Relaxed structures from a DFT study of the reaction SiH4(g) → SiH3* + H* (dissociative adsorption) at the two atoms of one dimer (bare Si and bare Si) on clean Si0.5Ge0.5(001)-2×1, strained to the lattice of Si (−2.0%)

They can include metastable forms and reference structures, such as a clean host or a free molecule. Learned potentials proposed many of the starting structures, and made any amorphous part.

A slab (Ge55H36Si58), relaxed in r2SCAN+rVV10 with the first 64 atoms held:
149
Lattice="15.3748 0 0 0 15.3748 0 0 0 25" pbc="T T F"
H 1.922 0.803 6.033
H 5.766 0.766 6
H 9.609 0.803 6.033
H 13.453 0.766 6
H 1.922 3.04 6.033
H 9.609 3.04 6.033
H 5.766 3.078 6
H 13.453 3.078 6
H 1.922 4.647 6.033
H 5.766 4.647 6.033
H 9.609 4.61 6
H 13.453 4.61 6
H 1.922 6.884 6.033
H 5.766 6.884 6.033
H 9.609 6.921 6
H 13.453 6.921 6
H 1.922 8.453 6
H 5.766 8.453 6
H 9.609 8.453 6
H 13.453 8.491 6.033
H 13.453 10.728 6.033
H 1.922 10.765 6
H 5.766 10.765 6
H 9.609 10.765 6
H 1.922 12.335 6.033
H 5.766 12.335 6.033
H 9.609 12.297 6
H 13.453 12.335 6.033
H 1.922 14.571 6.033
H 5.766 14.571 6.033
H 9.609 14.609 6
H 13.453 14.571 6.033
Si 1.922 1.922 7.018
Ge 5.766 1.922 7.018
Si 9.609 1.922 7.018
Ge 13.453 1.922 7.018
Si 1.922 5.766 7.018
Si 5.766 5.766 7.018
Ge 9.609 5.766 7.018
Ge 13.453 5.766 7.018
Ge 1.922 9.609 7.018
Ge 5.766 9.609 7.018
Ge 9.609 9.609 7.018
Si 13.453 9.609 7.018
Si 1.922 13.453 7.018
Si 5.766 13.453 7.018
Ge 9.609 13.453 7.018
Si 13.453 13.453 7.018
Si 0 1.922 8.424
Ge 3.844 1.922 8.424
Si 7.687 1.922 8.424
Ge 11.531 1.922 8.424
Ge 0 5.766 8.424
Si 3.844 5.766 8.424
Ge 7.687 5.766 8.424
Ge 11.531 5.766 8.424
Ge 0 9.609 8.424
Si 3.844 9.609 8.424
Si 7.687 9.609 8.424
Si 11.531 9.609 8.424
Ge 0 13.453 8.424
Ge 3.844 13.453 8.424
Si 7.687 13.453 8.424
Si 11.531 13.453 8.424
Si 7.666 0.001 9.791
Si 15.318 0.028 9.814
Ge 7.678 3.818 9.836
Si 11.613 3.844 9.821
Ge 15.336 3.815 9.844
Si 3.898 3.868 9.79
Ge 3.827 7.688 9.82
Ge 11.529 7.721 9.845
Si 15.343 7.686 9.823
Ge 3.884 11.501 9.838
Si 7.698 11.528 9.77
Si 11.561 11.532 9.777
Si 15.368 11.532 9.815
Ge 3.832 -0.001 9.872
Ge 7.653 7.713 9.852
Ge 11.547 15.341 9.856
Si 1.848 0.032 11.148
Ge 1.983 3.814 11.146
Si 1.867 7.718 11.143
Si 1.909 11.512 11.118
Si 9.622 11.538 11.077
Si 9.562 15.355 11.149
Ge 9.681 3.812 11.153
Si 9.59 7.74 11.186
Ge 5.752 3.844 11.322
Si 13.447 3.822 11.305
Ge 13.466 7.711 11.313
Ge 5.844 11.516 11.302
Ge 13.469 11.542 11.273
Ge 5.785 15.368 11.318
Si 13.463 15.373 11.295
Ge 5.726 7.694 11.352
Si 1.921 1.897 12.53
Si 9.604 1.875 12.503
Ge 1.914 5.789 12.536
Ge 9.627 5.796 12.534
Si 1.905 9.63 12.469
Si 9.603 9.67 12.477
Ge 1.905 13.45 12.491
Si 9.588 13.422 12.454
Si 13.428 1.911 12.678
Si 13.484 9.632 12.738
Si 13.491 13.476 12.706
Ge 5.718 1.919 12.817
Ge 13.472 5.743 12.771
Ge 5.754 5.761 12.834
Ge 5.768 9.617 12.839
Ge 5.79 13.434 12.81
Ge 0.023 1.846 14.033
Ge 11.464 2.06 14.05
Si 0.095 9.537 14.002
Si 3.675 9.701 14.037
Ge 11.463 9.707 14.027
Ge 11.464 13.302 13.984
Ge 7.808 1.783 14.084
Si 3.685 1.997 14.092
Si 0.078 5.911 14.106
Si 7.838 9.534 14.075
Si 3.742 13.276 14.076
Si 7.84 13.535 14.064
Si 0.045 13.56 14.064
Ge 3.748 5.637 14.228
Ge 11.482 5.632 14.188
Ge 7.804 5.913 14.157
Si 0.909 3.88 14.828
Si 2.789 7.699 14.82
Si 10.544 7.688 14.825
Si 8.726 11.536 14.822
Si 0.946 11.554 14.778
Ge 2.853 15.307 14.885
Ge 10.551 15.353 14.854
Ge 8.711 3.835 15.061
Si 0.56 7.757 15.518
Si 8.343 7.78 15.6
Si 8.269 15.309 15.594
Ge 3.151 3.744 15.742
Si 11.072 3.794 15.707
Ge 3.217 11.486 15.66
Ge 11.008 11.526 15.699
Ge 0.469 15.36 15.688
H 5.97 2.535 16.754
H 5.967 4.997 16.881
H 8.033 3.761 16.971
Si 6.559 3.738 17.377
H 6.543 3.661 18.856

A slab (Ge55H36Si58), relaxed in r2SCAN+rVV10 with the first 64 atoms held:
149
Lattice="15.3748 0 0 0 15.3748 0 0 0 25" pbc="T T F"
H 1.922 0.803 6.033
H 5.766 0.766 6
H 9.609 0.803 6.033
H 13.453 0.766 6
H 1.922 3.04 6.033
H 9.609 3.04 6.033
H 5.766 3.078 6
H 13.453 3.078 6
H 1.922 4.647 6.033
H 5.766 4.647 6.033
H 9.609 4.61 6
H 13.453 4.61 6
H 1.922 6.884 6.033
H 5.766 6.884 6.033
H 9.609 6.921 6
H 13.453 6.921 6
H 1.922 8.453 6
H 5.766 8.453 6
H 9.609 8.453 6
H 13.453 8.491 6.033
H 13.453 10.728 6.033
H 1.922 10.765 6
H 5.766 10.765 6
H 9.609 10.765 6
H 1.922 12.335 6.033
H 5.766 12.335 6.033
H 9.609 12.297 6
H 13.453 12.335 6.033
H 1.922 14.571 6.033
H 5.766 14.571 6.033
H 9.609 14.609 6
H 13.453 14.571 6.033
Si 1.922 1.922 7.018
Ge 5.766 1.922 7.018
Si 9.609 1.922 7.018
Ge 13.453 1.922 7.018
Si 1.922 5.766 7.018
Si 5.766 5.766 7.018
Ge 9.609 5.766 7.018
Ge 13.453 5.766 7.018
Ge 1.922 9.609 7.018
Ge 5.766 9.609 7.018
Ge 9.609 9.609 7.018
Si 13.453 9.609 7.018
Si 1.922 13.453 7.018
Si 5.766 13.453 7.018
Ge 9.609 13.453 7.018
Si 13.453 13.453 7.018
Si 0 1.922 8.424
Ge 3.844 1.922 8.424
Si 7.687 1.922 8.424
Ge 11.531 1.922 8.424
Ge 0 5.766 8.424
Si 3.844 5.766 8.424
Ge 7.687 5.766 8.424
Ge 11.531 5.766 8.424
Ge 0 9.609 8.424
Si 3.844 9.609 8.424
Si 7.687 9.609 8.424
Si 11.531 9.609 8.424
Ge 0 13.453 8.424
Ge 3.844 13.453 8.424
Si 7.687 13.453 8.424
Si 11.531 13.453 8.424
Si 7.668 -0.001 9.791
Si 15.318 0.029 9.814
Ge 7.681 3.819 9.838
Si 11.609 3.845 9.827
Ge 15.335 3.815 9.845
Si 3.901 3.869 9.791
Ge 3.828 7.689 9.821
Ge 11.53 7.715 9.842
Si 15.342 7.685 9.824
Ge 3.884 11.502 9.838
Si 7.695 11.529 9.767
Si 11.563 11.532 9.772
Si 15.367 11.532 9.814
Ge 7.653 7.714 9.851
Ge 11.548 15.347 9.855
Ge 3.834 15.372 9.873
Si 1.849 0.026 11.148
Ge 1.984 3.813 11.145
Si 1.867 7.717 11.142
Si 1.908 11.508 11.116
Si 9.624 11.538 11.064
Si 9.565 15.357 11.148
Ge 9.678 3.811 11.168
Si 9.592 7.734 11.181
Si 13.462 0.006 11.296
Ge 5.755 3.846 11.324
Si 13.446 3.824 11.311
Ge 13.465 7.705 11.313
Ge 5.841 11.516 11.302
Ge 13.468 11.543 11.269
Ge 5.788 15.362 11.318
Ge 5.726 7.705 11.354
Si 9.587 13.421 12.437
Si 1.923 1.894 12.525
Si 9.599 1.87 12.518
Ge 1.914 5.789 12.535
Si 1.901 9.629 12.472
Si 9.606 9.668 12.451
Ge 1.897 13.442 12.493
Ge 9.626 5.797 12.553
Si 13.435 1.917 12.689
Si 13.472 9.628 12.727
Si 13.475 13.482 12.698
Ge 5.72 1.915 12.812
Ge 13.48 5.74 12.784
Ge 5.757 5.77 12.831
Ge 5.771 9.625 12.849
Ge 5.792 13.43 12.817
Ge 0.038 1.867 14.038
Si 0.08 9.531 13.99
Si 7.874 9.551 14.035
Si 3.67 9.705 14.042
Ge 11.451 9.715 14.01
Ge 11.454 13.284 13.974
Si 7.867 13.524 14.035
Ge 7.788 1.779 14.113
Si 3.689 1.998 14.083
Ge 11.464 2.043 14.061
Si 0.09 5.91 14.121
Si 3.734 13.278 14.075
Si 0.025 13.579 14.057
Ge 3.753 5.64 14.222
Ge 11.488 5.645 14.207
Ge 7.779 5.934 14.194
Si 0.952 3.89 14.849
Si 2.787 7.699 14.82
Si 10.541 7.7 14.827
Si 0.89 11.562 14.761
Ge 2.85 15.314 14.882
Ge 10.549 15.335 14.855
Ge 8.719 3.847 14.991
Si 8.654 11.54 14.983
Si 0.559 7.765 15.522
Si 8.339 7.824 15.596
Ge 3.149 11.492 15.646
Si 8.266 15.28 15.589
Si 11.024 3.793 15.684
Ge 11.034 11.52 15.713
Ge 0.468 15.37 15.685
Ge 3.209 3.744 15.752
H 5.935 10.319 16.322
H 5.954 12.808 16.509
H 8.018 11.537 16.636
Si 6.484 11.516 16.979
H 6.508 11.402 18.454

A slab (Ge55H36Si58), relaxed in r2SCAN+rVV10 with the first 64 atoms held:
149
Lattice="15.3748 0 0 0 15.3748 0 0 0 25" pbc="T T F"
H 1.922 0.803 6.033
H 5.766 0.766 6
H 9.609 0.803 6.033
H 13.453 0.766 6
H 1.922 3.04 6.033
H 9.609 3.04 6.033
H 5.766 3.078 6
H 13.453 3.078 6
H 1.922 4.647 6.033
H 5.766 4.647 6.033
H 9.609 4.61 6
H 13.453 4.61 6
H 1.922 6.884 6.033
H 5.766 6.884 6.033
H 9.609 6.921 6
H 13.453 6.921 6
H 1.922 8.453 6
H 5.766 8.453 6
H 9.609 8.453 6
H 13.453 8.491 6.033
H 13.453 10.728 6.033
H 1.922 10.765 6
H 5.766 10.765 6
H 9.609 10.765 6
H 1.922 12.335 6.033
H 5.766 12.335 6.033
H 9.609 12.297 6
H 13.453 12.335 6.033
H 1.922 14.571 6.033
H 5.766 14.571 6.033
H 9.609 14.609 6
H 13.453 14.571 6.033
Si 1.922 1.922 7.018
Ge 5.766 1.922 7.018
Si 9.609 1.922 7.018
Ge 13.453 1.922 7.018
Si 1.922 5.766 7.018
Si 5.766 5.766 7.018
Ge 9.609 5.766 7.018
Ge 13.453 5.766 7.018
Ge 1.922 9.609 7.018
Ge 5.766 9.609 7.018
Ge 9.609 9.609 7.018
Si 13.453 9.609 7.018
Si 1.922 13.453 7.018
Si 5.766 13.453 7.018
Ge 9.609 13.453 7.018
Si 13.453 13.453 7.018
Si 0 1.922 8.424
Ge 3.844 1.922 8.424
Si 7.687 1.922 8.424
Ge 11.531 1.922 8.424
Ge 0 5.766 8.424
Si 3.844 5.766 8.424
Ge 7.687 5.766 8.424
Ge 11.531 5.766 8.424
Ge 0 9.609 8.424
Si 3.844 9.609 8.424
Si 7.687 9.609 8.424
Si 11.531 9.609 8.424
Ge 0 13.453 8.424
Ge 3.844 13.453 8.424
Si 7.687 13.453 8.424
Si 11.531 13.453 8.424
Si 7.669 -0.001 9.789
Si 15.317 0.029 9.815
Ge 7.678 3.814 9.83
Si 11.61 3.846 9.83
Ge 15.333 3.817 9.848
Si 3.898 3.869 9.789
Ge 3.824 7.688 9.816
Ge 7.651 7.714 9.843
Ge 11.532 7.718 9.846
Si 15.341 7.686 9.824
Ge 3.884 11.502 9.837
Si 7.701 11.529 9.768
Si 11.562 11.531 9.779
Si 15.367 11.532 9.817
Ge 11.549 15.343 9.861
Ge 3.831 15.373 9.87
Si 1.848 0.027 11.147
Ge 1.983 3.817 11.147
Si 1.866 7.716 11.141
Si 1.909 11.51 11.119
Si 9.623 11.528 11.079
Ge 9.671 3.796 11.159
Si 9.583 7.726 11.174
Si 9.561 15.349 11.153
Si 13.465 0.008 11.305
Ge 5.756 3.841 11.314
Si 13.446 3.833 11.319
Ge 5.725 7.701 11.339
Ge 13.47 7.71 11.321
Ge 5.846 11.52 11.294
Ge 13.469 11.543 11.279
Ge 5.787 15.364 11.311
Si 1.926 1.895 12.522
Si 9.602 1.863 12.52
Ge 1.926 5.792 12.543
Ge 9.624 5.781 12.522
Si 1.907 9.626 12.468
Si 9.6 9.653 12.465
Ge 1.908 13.446 12.495
Si 9.593 13.413 12.454
Si 13.439 1.923 12.696
Si 13.485 9.631 12.748
Si 13.495 13.482 12.711
Ge 5.724 1.913 12.804
Ge 5.776 5.765 12.809
Ge 13.484 5.752 12.797
Ge 5.78 9.623 12.824
Ge 5.795 13.434 12.807
Ge 0.046 1.873 14.04
Si 0.105 9.547 14.006
Si 3.692 9.707 14.019
Ge 11.44 9.709 14.006
Ge 11.467 13.315 13.987
Ge 7.79 1.781 14.108
Si 3.694 1.989 14.075
Ge 11.468 2.066 14.069
Si 0.102 5.916 14.132
Si 7.844 9.527 14.064
Si 3.749 13.272 14.078
Si 7.844 13.537 14.061
Si 0.048 13.575 14.073
Ge 3.786 5.627 14.213
Ge 11.443 5.679 14.152
Ge 7.793 5.95 14.169
Si 0.97 3.894 14.848
Si 2.846 7.694 14.8
Si 8.726 11.534 14.806
Si 0.951 11.57 14.777
Ge 2.862 15.305 14.883
Ge 10.549 15.361 14.87
Ge 8.708 3.859 14.971
Si 10.576 7.726 14.993
Si 0.629 7.771 15.516
Si 8.264 15.299 15.606
Ge 0.481 0.002 15.69
Ge 3.229 3.738 15.746
Si 11.01 3.839 15.661
Si 8.28 7.806 15.655
Ge 3.224 11.48 15.656
Ge 11.002 11.523 15.679
H 13.287 9.036 16.548
H 13.238 6.558 16.743
H 11.197 7.843 16.717
Si 12.681 7.851 17.18
H 12.598 7.967 18.653
